Relaxed structures from a DFT study of Hf(NEt2)4 adsorbed on W(110), with half a layer of O in threefold hollows (2×1)

They can include metastable forms and reference structures, such as a clean host or a free molecule. Learned potentials proposed many of the starting structures, and made any amorphous part.

A slab (C16H40HfN4O12W96), relaxed in r2SCAN+rVV10 with the first 48 atoms held:
169
Lattice="13.7798 0 0 -3.9889 12.308 0 0 0 32" pbc="T T F"
W 4.714 0.513 5
W 11.604 0.513 5
W 0.363 1.538 5
W 7.253 1.538 5
W 2.901 2.564 5
W 9.791 2.564 5
W 5.439 3.59 5
W 12.329 3.59 5
W 1.088 4.615 5
W 7.978 4.615 5
W 3.626 5.641 5
W 10.516 5.641 5
W -0.725 6.667 5
W 6.165 6.667 5
W 1.813 7.692 5
W 8.703 7.692 5
W -2.538 8.718 5
W 4.351 8.718 5
W 0 9.744 5
W 6.89 9.744 5
W 2.538 10.77 5
W 9.428 10.77 5
W -1.813 11.795 5
W 5.077 11.795 5
W 0 0 7.235
W 6.89 0 7.235
W 2.538 1.026 7.235
W 9.428 1.026 7.235
W 5.077 2.051 7.235
W 11.967 2.051 7.235
W 0.725 3.077 7.235
W 7.615 3.077 7.235
W 3.264 4.103 7.235
W 10.154 4.103 7.235
W -1.088 5.128 7.235
W 5.802 5.128 7.235
W 1.45 6.154 7.235
W 8.34 6.154 7.235
W 3.989 7.18 7.235
W 10.879 7.18 7.235
W -0.363 8.205 7.235
W 6.527 8.205 7.235
W 2.176 9.231 7.235
W 9.066 9.231 7.235
W -2.176 10.257 7.235
W 4.714 10.257 7.235
W 0.363 11.282 7.235
W 7.253 11.282 7.235
W 4.694 0.525 9.445
W 2.518 10.777 9.448
W 11.591 0.509 9.456
W 0.351 1.538 9.498
W 7.237 1.548 9.489
W 2.88 2.568 9.45
W 9.773 2.568 9.451
W 5.421 3.601 9.492
W 12.315 3.59 9.49
W 1.067 4.616 9.452
W 7.957 4.618 9.452
W 10.508 5.649 9.496
W 3.607 5.651 9.497
W -0.733 6.684 9.491
W 6.141 6.673 9.46
W 1.788 7.707 9.518
W 8.69 7.699 9.494
W -2.522 8.717 9.484
W 4.33 8.718 9.458
W -0.002 9.747 9.534
W 6.875 9.745 9.502
W 9.416 10.767 9.455
W -1.821 11.798 9.494
W 5.063 11.802 9.486
W 6.782 0.059 11.639
W 4.957 2.103 11.644
W 8.208 6.186 11.645
W -2.283 10.286 11.646
W 4.584 10.315 11.634
W 13.673 0.027 11.665
W 2.567 1.006 11.7
W 9.462 1.011 11.697
W 11.849 2.084 11.656
W 0.752 3.045 11.702
W 7.636 3.061 11.7
W 3.138 4.135 11.652
W 10.02 4.129 11.651
W -1.081 5.085 11.692
W 5.817 5.111 11.703
W 1.317 6.168 11.651
W 10.907 7.145 11.708
W 3.998 7.175 11.736
W 6.404 8.248 11.668
W 2.212 9.233 11.71
W 9.1 9.21 11.7
W 0.396 11.273 11.685
W 7.292 11.259 11.705
W -0.474 8.135 12.004
O 7.813 1.344 12.85
O 4.156 5.42 12.847
O 11.034 5.413 12.849
O 9.236 7.471 12.833
O -1.241 11.618 12.847
O 5.648 11.608 12.835
O 0.908 1.332 12.856
O -0.902 3.382 12.854
O 5.984 3.392 12.855
O 2.327 7.5 12.898
O 7.438 9.535 12.859
O 0.73 9.733 13.033
H 4.699 7.887 13.883
H 0.938 5.432 13.991
H -1.495 9.724 14.14
H 2.02 11.826 14.094
N -0.506 7.853 14.226
H 4.479 0.304 14.407
H -1.565 6.01 14.422
H 10.473 7.867 14.517
H 5.137 10.287 14.683
C -1.408 8.886 14.835
H 3.085 6.267 14.947
C -0.733 6.536 14.889
H 3.669 11.198 14.865
C 1.368 12.176 14.913
H 6.43 1.734 14.957
C 0.479 5.636 14.969
C 4.381 8.003 14.976
Hf 1.363 9.095 15.129
N 3.454 9.103 15.079
H 4.757 5.929 15.318
C 10.981 8.454 15.276
C 4.216 10.35 15.273
H 0.183 4.66 15.362
C 3.95 6.644 15.484
H 5.328 8.281 15.455
H 10.38 9.347 15.464
H 1.241 6.06 15.623
C 6.084 0.978 15.663
H -0.93 9.336 15.725
N 0.991 11.024 15.714
H -1.69 11.613 15.67
H -1.045 6.717 15.916
H 3.069 0.841 16.037
H 6.947 0.589 16.206
H 10.996 7.866 16.194
H 5.422 1.468 16.38
C -1.134 12.156 16.437
H 3.728 6.672 16.55
C 4.58 10.642 16.723
C 0.137 11.409 16.839
H 5.209 11.534 16.773
N 1.123 8.319 17.049
H -0.958 8.11 17.201
H 5.137 9.815 17.172
H 3.684 10.819 17.319
H -1.779 12.285 17.308
H 3.17 8.55 17.361
H -0.131 10.505 17.384
H 0.705 12.026 17.55
H 0.102 5.831 17.708
C -0.075 7.999 17.825
C 2.293 8.291 17.945
H 2.459 7.27 18.318
C -0.093 6.605 18.452
H -0.208 8.734 18.632
H 1.952 10.25 18.816
H -1.072 6.413 18.897
C 2.219 9.242 19.138
H 0.65 6.504 19.243
H 3.197 9.288 19.623
H 1.498 8.922 19.892

A slab (C16H40HfN4O12W96), relaxed in r2SCAN+rVV10 with the first 48 atoms held:
169
Lattice="13.7798 0 0 -3.9889 12.308 0 0 0 32" pbc="T T F"
W 4.714 0.513 5
W 11.604 0.513 5
W 0.363 1.538 5
W 7.253 1.538 5
W 2.901 2.564 5
W 9.791 2.564 5
W 5.439 3.59 5
W 12.329 3.59 5
W 1.088 4.615 5
W 7.978 4.615 5
W 3.626 5.641 5
W 10.516 5.641 5
W -0.725 6.667 5
W 6.165 6.667 5
W 1.813 7.692 5
W 8.703 7.692 5
W -2.538 8.718 5
W 4.351 8.718 5
W 0 9.744 5
W 6.89 9.744 5
W 2.538 10.77 5
W 9.428 10.77 5
W -1.813 11.795 5
W 5.077 11.795 5
W 0 0 7.235
W 6.89 0 7.235
W 2.538 1.026 7.235
W 9.428 1.026 7.235
W 5.077 2.051 7.235
W 11.967 2.051 7.235
W 0.725 3.077 7.235
W 7.615 3.077 7.235
W 3.264 4.103 7.235
W 10.154 4.103 7.235
W -1.088 5.128 7.235
W 5.802 5.128 7.235
W 1.45 6.154 7.235
W 8.34 6.154 7.235
W 3.989 7.18 7.235
W 10.879 7.18 7.235
W -0.363 8.205 7.235
W 6.527 8.205 7.235
W 2.176 9.231 7.235
W 9.066 9.231 7.235
W -2.176 10.257 7.235
W 4.714 10.257 7.235
W 0.363 11.282 7.235
W 7.253 11.282 7.235
W 4.695 0.519 9.449
W 2.882 2.574 9.449
W 11.587 0.513 9.457
W 0.35 1.545 9.496
W 7.239 1.545 9.493
W 9.773 2.568 9.455
W 5.426 3.598 9.498
W 12.316 3.595 9.499
W 1.068 4.619 9.456
W 7.959 4.619 9.459
W 3.612 5.647 9.496
W 10.504 5.646 9.497
W -0.743 6.675 9.465
W 6.146 6.67 9.46
W 1.798 7.7 9.5
W 8.69 7.698 9.499
W -2.552 8.722 9.464
W 4.336 8.722 9.462
W -0.016 9.753 9.515
W 6.876 9.752 9.504
W 2.525 10.771 9.456
W 9.42 10.771 9.465
W -1.825 11.806 9.495
W 5.065 11.8 9.501
W 6.773 0.05 11.638
W 13.66 0.043 11.654
W 2.569 1.009 11.694
W 9.46 1.003 11.706
W 4.96 2.098 11.651
W 11.852 2.087 11.662
W 0.754 3.056 11.709
W 7.644 3.056 11.71
W 3.144 4.145 11.657
W 10.034 4.138 11.658
W -1.06 5.102 11.712
W 5.83 5.109 11.713
W 1.331 6.181 11.651
W 8.219 6.189 11.664
W 4.016 7.161 11.712
W 10.908 7.152 11.701
W -0.491 8.24 11.682
W 6.407 8.241 11.665
W 2.191 9.212 11.698
W 9.084 9.204 11.706
W -2.291 10.262 11.712
W 4.584 10.282 11.698
W 0.39 11.264 11.693
W 7.286 11.264 11.711
O 2.346 7.484 12.834
O -1.227 11.655 12.849
O 0.917 1.336 12.852
O 7.806 1.332 12.856
O -0.906 3.384 12.858
O 5.986 3.387 12.858
O 4.169 5.437 12.858
O 11.059 5.425 12.853
O 9.259 7.488 12.86
O 7.436 9.539 12.862
O 5.648 11.616 12.863
O 0.622 9.582 12.973
H -2.597 9.561 13.663
H 3.86 9.905 13.826
H 1.626 12.278 14.117
H -0.266 6.277 14.381
H 4.296 1.036 14.472
H 11.175 7.143 14.609
H 4.127 7.652 14.664
C -2.268 9.676 14.795
H -1.83 10.673 14.807
H 2.824 10.996 14.753
C 3.456 10.112 14.89
C 5.031 0.369 14.963
H 2.056 6.297 15.036
N -1.291 8.7 15.122
H 1.896 0.446 15.243
H 6.415 1.997 15.243
H 9.568 10.493 15.185
N 2.667 9 15.308
C -0.78 6.297 15.351
C -1.841 7.373 15.363
H 9.623 8.739 15.365
Hf 0.642 9.545 15.443
H 5.078 11.438 15.367
H -1.221 5.312 15.511
C 10.181 9.66 15.535
C 3.487 7.828 15.551
N 0.373 11.579 15.619
H 5.453 9.749 15.688
C 4.665 10.5 15.737
C 5.954 1.207 15.838
C 2.705 6.573 15.867
H 2.86 1.724 15.977
H 3.393 5.743 16.041
H -0.031 6.474 16.122
C 2.394 0.754 16.165
H 6.746 0.591 16.271
H -2.368 7.347 16.33
H 4.189 8.026 16.373
H 10.343 9.778 16.61
C -0.583 12.022 16.642
H 5.404 1.676 16.657
H 2.095 6.711 16.762
H 4.362 10.629 16.779
H 1.633 0.903 16.933
H -1.128 11.143 17.001
N 0.588 9.04 17.445
H 3.937 0.102 17.523
H -1.492 9.026 17.588
H 2.652 8.888 17.757
H 2.112 11.293 18.018
H -0.782 6.699 18.146
C -0.627 8.864 18.236
C 1.761 9.178 18.313
C 1.961 10.596 18.846
C -0.77 7.492 18.894
H -0.685 9.637 19.019
H 1.686 8.485 19.16
H 1.094 10.938 19.416
H -1.705 7.442 19.458
H 2.833 10.644 19.504
H 0.043 7.284 19.59

A slab (C16H40HfN4O12W96), relaxed in r2SCAN+rVV10 with the first 48 atoms held:
169
Lattice="13.7798 0 0 -3.9889 12.308 0 0 0 32" pbc="T T F"
W 4.714 0.513 5
W 11.604 0.513 5
W 0.363 1.538 5
W 7.253 1.538 5
W 2.901 2.564 5
W 9.791 2.564 5
W 5.439 3.59 5
W 12.329 3.59 5
W 1.088 4.615 5
W 7.978 4.615 5
W 3.626 5.641 5
W 10.516 5.641 5
W -0.725 6.667 5
W 6.165 6.667 5
W 1.813 7.692 5
W 8.703 7.692 5
W -2.538 8.718 5
W 4.351 8.718 5
W 0 9.744 5
W 6.89 9.744 5
W 2.538 10.77 5
W 9.428 10.77 5
W -1.813 11.795 5
W 5.077 11.795 5
W 0 0 7.235
W 6.89 0 7.235
W 2.538 1.026 7.235
W 9.428 1.026 7.235
W 5.077 2.051 7.235
W 11.967 2.051 7.235
W 0.725 3.077 7.235
W 7.615 3.077 7.235
W 3.264 4.103 7.235
W 10.154 4.103 7.235
W -1.088 5.128 7.235
W 5.802 5.128 7.235
W 1.45 6.154 7.235
W 8.34 6.154 7.235
W 3.989 7.18 7.235
W 10.879 7.18 7.235
W -0.363 8.205 7.235
W 6.527 8.205 7.235
W 2.176 9.231 7.235
W 9.066 9.231 7.235
W -2.176 10.257 7.235
W 4.714 10.257 7.235
W 0.363 11.282 7.235
W 7.253 11.282 7.235
W 4.696 0.516 9.454
W 11.586 0.516 9.46
W 0.349 1.545 9.499
W 7.239 1.544 9.501
W 2.884 2.571 9.46
W 9.773 2.57 9.462
W 5.424 3.598 9.508
W 12.313 3.598 9.505
W 1.075 4.618 9.463
W 7.962 4.617 9.461
W 3.617 5.648 9.502
W 10.502 5.648 9.504
W -0.742 6.668 9.457
W 6.149 6.668 9.46
W 1.801 7.699 9.496
W 8.691 7.7 9.496
W -2.556 8.723 9.457
W 4.334 8.724 9.452
W -0.012 9.748 9.498
W 6.877 9.751 9.496
W 2.521 10.773 9.457
W 9.411 10.777 9.457
W -1.826 11.801 9.495
W 5.063 11.802 9.497
W 6.772 0.035 11.659
W 13.662 0.041 11.663
W 2.563 1.004 11.697
W 9.457 1.007 11.707
W 4.947 2.085 11.652
W 11.845 2.089 11.667
W 7.624 3.046 11.708
W 0.742 3.056 11.705
W 3.14 4.133 11.703
W 10.025 4.137 11.685
W -1.056 5.11 11.713
W 5.829 5.101 11.715
W 1.334 6.199 11.654
W 8.218 6.185 11.67
W 4.023 7.162 11.702
W 10.912 7.157 11.704
W -0.478 8.245 11.663
W 6.411 8.258 11.651
W 2.206 9.213 11.705
W 9.099 9.21 11.708
W -2.293 10.299 11.657
W 4.6 10.297 11.657
W 0.393 11.262 11.708
W 7.285 11.264 11.71
O 2.368 7.498 12.85
O 0.922 1.342 12.861
O 7.802 1.334 12.858
O -0.905 3.385 12.866
O 5.989 3.354 12.936
O 4.214 5.481 12.859
O 11.085 5.458 12.867
O 9.271 7.505 12.853
O 0.548 9.541 12.858
O 7.443 9.541 12.859
O -1.262 11.597 12.855
O 5.631 11.596 12.855
H 7.365 5.672 13.787
H 9.205 3.902 13.884
H 2.738 3.954 13.922
H 1.433 11.893 14.204
H 4.317 0.899 14.467
H 3.217 2.368 14.5
H 4.252 11.892 14.802
C 2.972 3.362 14.885
C 7.302 5.529 14.932
C 4.975 0.21 15.012
H 8.805 1.718 15.03
H 0.911 2.766 15
C 9.036 3.863 15.014
H 4.098 6.698 15.048
H 6.226 5.673 15.118
H 2.45 6.106 15.076
H 10.472 2.277 15.2
H 9.13 6.673 15.245
H 3.03 10.68 15.194
N 7.668 4.189 15.262
H 7.659 7.625 15.254
H -0.671 11.181 15.309
H 9.729 4.624 15.393
C 9.438 2.483 15.485
C 1.642 3.279 15.627
N 4.088 3.896 15.587
C 8.089 6.67 15.562
C 3.704 11.428 15.621
N 5.999 0.977 15.683
Hf 5.984 3.016 15.718
C 3.322 6.301 15.703
H 1.244 4.264 15.873
C 0.129 11.626 15.902
H 0.71 10.816 16.343
H 4.421 10.898 16.251
C 6.939 0.154 16.447
C 3.793 5.052 16.437
H 3.048 7.074 16.425
H 9.358 2.404 16.571
H 1.762 2.711 16.552
H 8.051 6.601 16.651
H -0.315 12.214 16.71
H 7.651 0.824 16.937
H 4.696 5.294 17.003
H 3.047 4.775 17.195
H 2.419 11.944 17.258
N 6.215 3.21 17.733
H 6.743 5.243 17.678
H 8.875 4.076 17.958
H 5.576 1.298 18.284
H 3.536 2.672 18.284
C 6.782 4.395 18.369
C 5.62 2.301 18.71
C 8.225 4.209 18.824
C 4.211 2.704 19.141
H 6.16 4.686 19.227
H 8.575 5.08 19.384
H 8.325 3.332 19.465
H 4.187 3.716 19.55
H 6.269 2.234 19.595
H 3.831 2.023 19.907

A slab (C16H40HfN4O12W96), relaxed in r2SCAN+rVV10 with the first 48 atoms held:
169
Lattice="13.7798 0 0 -3.9889 12.308 0 0 0 32" pbc="T T F"
W 4.714 0.513 5
W 11.604 0.513 5
W 0.363 1.538 5
W 7.253 1.538 5
W 2.901 2.564 5
W 9.791 2.564 5
W 5.439 3.59 5
W 12.329 3.59 5
W 1.088 4.615 5
W 7.978 4.615 5
W 3.626 5.641 5
W 10.516 5.641 5
W -0.725 6.667 5
W 6.165 6.667 5
W 1.813 7.692 5
W 8.703 7.692 5
W -2.538 8.718 5
W 4.351 8.718 5
W 0 9.744 5
W 6.89 9.744 5
W 2.538 10.77 5
W 9.428 10.77 5
W -1.813 11.795 5
W 5.077 11.795 5
W 0 0 7.235
W 6.89 0 7.235
W 2.538 1.026 7.235
W 9.428 1.026 7.235
W 5.077 2.051 7.235
W 11.967 2.051 7.235
W 0.725 3.077 7.235
W 7.615 3.077 7.235
W 3.264 4.103 7.235
W 10.154 4.103 7.235
W -1.088 5.128 7.235
W 5.802 5.128 7.235
W 1.45 6.154 7.235
W 8.34 6.154 7.235
W 3.989 7.18 7.235
W 10.879 7.18 7.235
W -0.363 8.205 7.235
W 6.527 8.205 7.235
W 2.176 9.231 7.235
W 9.066 9.231 7.235
W -2.176 10.257 7.235
W 4.714 10.257 7.235
W 0.363 11.282 7.235
W 7.253 11.282 7.235
W 4.696 0.515 9.459
W 11.587 0.52 9.457
W 0.348 1.545 9.502
W 7.239 1.543 9.499
W 2.882 2.568 9.461
W 9.773 2.568 9.458
W 5.427 3.593 9.496
W 12.314 3.597 9.501
W 1.069 4.62 9.459
W 7.963 4.62 9.461
W 3.612 5.646 9.497
W 10.5 5.649 9.505
W -0.742 6.668 9.459
W 6.151 6.671 9.463
W 1.801 7.699 9.5
W 8.688 7.699 9.503
W -2.556 8.719 9.455
W 4.337 8.72 9.458
W -0.013 9.749 9.498
W 6.878 9.752 9.499
W 2.52 10.772 9.457
W 9.41 10.777 9.454
W -1.827 11.802 9.498
W 5.064 11.802 9.496
W 4.593 10.299 11.649
W 6.771 0.041 11.663
W 13.661 0.041 11.672
W 2.567 1.007 11.711
W 9.458 1.006 11.709
W 4.958 2.086 11.663
W 11.848 2.095 11.662
W 0.753 3.062 11.713
W 7.646 3.053 11.709
W 3.139 4.143 11.662
W 10.036 4.139 11.668
W -1.062 5.11 11.715
W 5.823 5.101 11.696
W 1.331 6.194 11.665
W 8.217 6.182 11.687
W 4.006 7.157 11.699
W 10.908 7.164 11.711
W -0.48 8.246 11.658
W 6.402 8.233 11.686
W 2.205 9.214 11.71
W 9.095 9.213 11.693
W -2.296 10.301 11.651
W 0.389 11.264 11.712
W 7.281 11.258 11.704
O 5.622 11.588 12.849
O 7.8 1.334 12.86
O 0.918 1.353 12.859
O -0.905 3.39 12.864
O 5.988 3.385 12.852
O 4.189 5.446 12.859
O 11.057 5.438 12.862
O 2.364 7.495 12.861
O 9.269 7.523 12.864
O 0.548 9.543 12.857
O 7.475 9.568 12.869
O -1.268 11.592 12.863
H 5.787 7.771 13.747
H 7.513 5.938 13.925
H 9.115 12.005 14.329
H -2.066 7.549 14.471
H 10.787 9.015 14.451
H -3.435 10.836 14.757
C 5.835 7.788 14.912
H 4.4 9.395 14.931
H -0.661 9.561 14.958
H 6.083 9.924 15.007
H 6.369 12.053 14.974
C 7.506 6.08 15.056
H 5.082 7.024 15.149
C -2.446 8.348 15.135
H 5.62 4.975 15.166
C 9.614 11.517 15.2
H 11.543 0.999 15.339
N 7.134 7.44 15.346
C 5.382 9.16 15.35
H 1.363 0.701 15.362
H 7.06 4.005 15.4
H 8.547 5.923 15.352
C 6.614 4.977 15.614
H 10.792 5.152 15.566
H -1.374 5.84 15.676
C -1.273 9.11 15.74
C 10.883 0.25 15.784
C 0.578 0.274 15.987
N 8.648 10.745 15.957
N 10.393 7.815 16.098
Hf 8.58 8.711 16.237
H -0.072 1.091 16.306
C 11.518 5.583 16.258
H -0.631 8.45 16.326
H 10.145 0.782 16.388
H 5.304 9.205 16.44
H -1.639 9.903 16.398
H 6.507 5.082 16.697
C 7.665 11.576 16.661
H -2.952 12.139 16.875
H 11.809 4.818 16.98
C 10.94 6.794 16.985
H 6.95 10.909 17.16
H 8.158 12.139 17.466
H -2.068 7.224 17.64
H 10.137 6.467 17.651
H 7.856 6.386 17.933
H 5.586 7.338 17.998
N 8.128 8.451 18.189
C 7.629 7.166 18.67
C 6.127 7.168 18.931
H 8.441 10.398 18.882
H 10.625 9.256 19.069
H 5.798 6.213 19.349
C 8.477 9.374 19.262
H 8.168 6.874 19.582
H 5.852 7.957 19.634
C 9.866 9.116 19.842
H 7.724 9.32 20.061
H 9.958 8.095 20.219
H 10.08 9.799 20.667

The free adsorbate (C16H40HfN4), relaxed in r2SCAN+rVV10:
61
C16H40HfN4
Hf 0.053 0.061 -0.135
C -3.736 -0.735 -0.768
C -2.716 0.218 -1.385
N -1.814 0.826 -0.415
C -2.404 1.889 0.386
C -2.676 3.177 -0.389
H -3.219 -1.545 -0.247
H -4.379 -0.223 -0.05
H -4.378 -1.171 -1.536
H -2.115 -0.338 -2.115
H -3.238 0.991 -1.966
H -3.337 1.554 0.865
H -1.711 2.116 1.202
H -1.752 3.563 -0.823
H -3.392 3.023 -1.198
H -3.089 3.941 0.274
C -1.104 -3.238 -2.448
C 0.059 -2.364 -1.986
N -0.022 -1.933 -0.597
C -0.022 -3.009 0.382
C 1.261 -3.836 0.415
H -1.028 -3.436 -3.519
H -2.059 -2.747 -2.253
H -1.111 -4.201 -1.936
H 1.003 -2.898 -2.185
H 0.1 -1.465 -2.614
H -0.879 -3.681 0.227
H -0.172 -2.565 1.372
H 2.125 -3.191 0.592
H 1.424 -4.369 -0.523
H 1.216 -4.58 1.213
C 1.217 3.58 -1.728
C 0.807 2.207 -2.258
N 1.258 1.093 -1.433
C 2.689 0.86 -1.55
C 3.125 -0.436 -0.886
H 0.832 3.724 -0.715
H 2.302 3.693 -1.694
H 0.821 4.375 -2.363
H 1.193 2.087 -3.283
H -0.283 2.166 -2.325
H 3.263 1.692 -1.111
H 2.972 0.827 -2.615
H 2.662 -1.301 -1.364
H 4.208 -0.551 -0.942
H 2.857 -0.458 0.176
C 2.716 0.121 3.136
C 1.807 1.038 2.321
N 0.622 0.385 1.793
C -0.277 -0.19 2.787
C -0.767 0.787 3.852
H 2.225 -0.228 4.045
H 3.624 0.649 3.433
H 3.003 -0.757 2.553
H 1.533 1.907 2.937
H 2.368 1.444 1.473
H 0.18 -1.059 3.287
H -1.156 -0.589 2.254
H -1.511 0.307 4.491
H -1.221 1.668 3.396
H 0.051 1.121 4.491

A slab (C16H40HfN4O12W96), relaxed in rev-vdW-DF2 with the first 48 atoms held:
169
Lattice="13.8253 0 0 -4.0021 12.3486 0 0 0 32.1056" pbc="T T F"
W 4.73 0.515 5.017
W 11.642 0.515 5.017
W 0.364 1.543 5.017
W 7.277 1.543 5.017
W 2.911 2.573 5.017
W 9.823 2.573 5.017
W 5.457 3.602 5.017
W 12.37 3.602 5.017
W 1.092 4.63 5.017
W 8.004 4.63 5.017
W 3.638 5.66 5.017
W 10.551 5.66 5.017
W -0.727 6.689 5.017
W 6.185 6.689 5.017
W 1.819 7.717 5.017
W 8.732 7.717 5.017
W -2.546 8.747 5.017
W 4.365 8.747 5.017
W 0 9.776 5.017
W 6.913 9.776 5.017
W 2.546 10.806 5.017
W 9.459 10.806 5.017
W -1.819 11.834 5.017
W 5.094 11.834 5.017
W 0 0 7.259
W 6.913 0 7.259
W 2.546 1.029 7.259
W 9.459 1.029 7.259
W 5.094 2.058 7.259
W 12.007 2.058 7.259
W 0.727 3.087 7.259
W 7.64 3.087 7.259
W 3.275 4.117 7.259
W 10.188 4.117 7.259
W -1.092 5.145 7.259
W 5.821 5.145 7.259
W 1.455 6.174 7.259
W 8.367 6.174 7.259
W 4.002 7.204 7.259
W 10.915 7.204 7.259
W -0.364 8.232 7.259
W 6.548 8.232 7.259
W 2.183 9.262 7.259
W 9.096 9.262 7.259
W -2.183 10.291 7.259
W 4.73 10.291 7.259
W 0.364 11.319 7.259
W 7.277 11.319 7.259
W 4.709 0.518 9.486
W 11.623 0.519 9.489
W 0.347 1.55 9.529
W 7.263 1.547 9.528
W 2.89 2.578 9.486
W 9.805 2.578 9.491
W 5.444 3.607 9.529
W 12.351 3.609 9.535
W 1.072 4.634 9.489
W 7.987 4.634 9.489
W 3.625 5.665 9.529
W 10.537 5.666 9.533
W -0.747 6.692 9.488
W 6.168 6.692 9.489
W 1.805 7.723 9.528
W 8.718 7.724 9.528
W -2.566 8.753 9.486
W 4.346 8.751 9.485
W -0.014 9.78 9.529
W 6.898 9.782 9.528
W 2.527 10.808 9.487
W 9.44 10.812 9.486
W -1.834 11.84 9.527
W 5.078 11.839 9.528
W 6.785 0.038 11.699
W 13.7 0.047 11.701
W 2.566 1.012 11.736
W 9.481 1.01 11.74
W 4.959 2.1 11.688
W 11.879 2.102 11.705
W 0.744 3.07 11.742
W 7.649 3.06 11.733
W 3.145 4.16 11.705
W 10.053 4.153 11.723
W -1.068 5.129 11.747
W 5.838 5.121 11.742
W 1.329 6.221 11.698
W 8.238 6.21 11.71
W 4.027 7.189 11.741
W 10.94 7.184 11.738
W -0.488 8.278 11.7
W 6.424 8.284 11.694
W 2.205 9.243 11.743
W 9.121 9.245 11.742
W -2.308 10.339 11.696
W 4.606 10.334 11.698
W 0.386 11.303 11.744
W 7.301 11.302 11.745
O 7.824 1.345 12.902
O 0.918 1.351 12.906
O -0.908 3.403 12.911
O 6.014 3.39 12.932
O 4.199 5.479 12.897
O 11.118 5.482 12.912
O 2.37 7.522 12.904
O 9.297 7.537 12.898
O 0.549 9.579 12.905
O 7.464 9.577 12.905
O -1.269 11.643 12.903
O 5.647 11.638 12.902
H 9.219 3.858 13.971
H 7.494 5.665 13.954
H 1.466 12.113 14.319
H 3.61 2.817 14.396
H 2.728 4.317 14.618
H 4.331 1.021 14.78
H 4.278 11.947 14.945
C 9.109 3.825 15.117
C 7.426 5.549 15.099
C 5.025 0.28 15.214
H 8.846 1.675 15.154
C 3.218 3.494 15.182
H 10.539 2.213 15.251
H 1.363 2.368 15.316
H 6.354 5.721 15.301
H 4.387 6.733 15.334
H 3.028 10.729 15.285
N 7.761 4.189 15.444
H 9.305 6.651 15.391
H 7.846 7.645 15.417
H -0.611 11.223 15.382
H 9.842 4.581 15.454
H 2.679 6.287 15.462
C 9.513 2.439 15.58
C 8.258 6.671 15.72
C 3.725 11.445 15.75
N 6.056 0.983 15.958
C 2.15 2.746 15.986
N 4.338 4.002 15.957
C 3.603 6.421 16.041
C 0.208 11.604 16.008
Hf 6.143 3.027 16.163
H 0.819 10.744 16.319
H 4.445 10.861 16.345
H 2.591 1.89 16.52
C 7.002 0.097 16.651
H 9.484 2.368 16.678
H 1.675 3.404 16.729
C 4.009 5.156 16.802
H 8.231 6.605 16.819
H 3.431 7.243 16.753
H -0.222 12.069 16.909
H 7.745 0.728 17.166
H 4.89 5.384 17.425
H 3.206 4.892 17.522
H 2.475 11.886 17.45
H 7.052 5.238 18.068
N 6.479 3.214 18.168
H 9.173 3.984 18.3
H 5.828 1.288 18.698
C 7.094 4.394 18.777
H 3.814 2.733 18.865
C 5.921 2.284 19.155
C 8.552 4.175 19.187
C 4.547 2.709 19.685
H 6.506 4.716 19.658
H 8.952 5.061 19.703
H 8.65 3.315 19.866
H 6.626 2.169 20.003
H 4.578 3.71 20.141
H 4.191 2.002 20.45
